Relaxed crystal structures

SrNiO3 (P63/mmc), relaxed in PBE:
{"group": "P6_3/mmc", "cell": {"a": 5.426, "c": 4.82}, "sites": [["Sr", "2d", "1/3", "2/3", 0.75], ["Ni", "2a", 0, 0, 0], ["O", "6h", 0.1541, 0.3082, 0.25]]}

K2Ni(OH)6 (R-3), relaxed in PBE:
{"group": "R-3", "cell": {"a": 6.48, "c": 12.445}, "sites": [["Ni", "3a", 0, 0, 0], ["K", "6c", 0, 0, 0.2949], ["O", "18f", 0.1896, -0.0799, 0.0884], ["H", "18f", 0.0723, -0.218, 0.1301]]}

BaNiO2 (Cmcm), relaxed in PBE:
{"group": "Cmcm", "cell": {"a": 5.747, "b": 9.273, "c": 4.83}, "sites": [["Ba", "4c", 0, 0.3446, 0.25], ["Ni", "4a", 0, 0, 0], ["O", "8g", 0.2194, 0.0795, 0.25]]}

Na2NiO2 (Immm), relaxed in PBE:
{"group": "Immm", "cell": {"a": 4.612, "b": 2.871, "c": 9.554}, "sites": [["Ni", "2a", 0, 0, 0], ["Na", "4i", 0, 0, 0.3238], ["O", "4j", 0, 0.5, 0.1304]]}

Cs2Ni(CO3)2 (C2/m), relaxed in PBE:
{"group": "C2/m", "cell": {"a": 15.961, "b": 6.176, "c": 4.546, "beta": 105.14}, "sites": [["Ni", "2a", 0, 0, 0], ["Cs", "4i", 0.1502, 0.5, 0.8107], ["C", "4i", 0.126, 0, 0.3893], ["O", "8j", 0.0849, 0.1758, 0.2581], ["O", "4i", 0.193, 0, 0.6038]]}

K2Ni(CO3)2 (C2/m), relaxed in PBE:
{"group": "C2/m", "cell": {"a": 16.006, "b": 5.763, "c": 3.913, "beta": 104.52}, "sites": [["Ni", "2a", 0, 0, 0], ["K", "4i", 0.1574, 0.5, 0.8073], ["C", "4i", 0.1346, 0, 0.3876], ["O", "8j", 0.0916, 0.1884, 0.2514], ["O", "4i", 0.2048, 0, 0.6145]]}
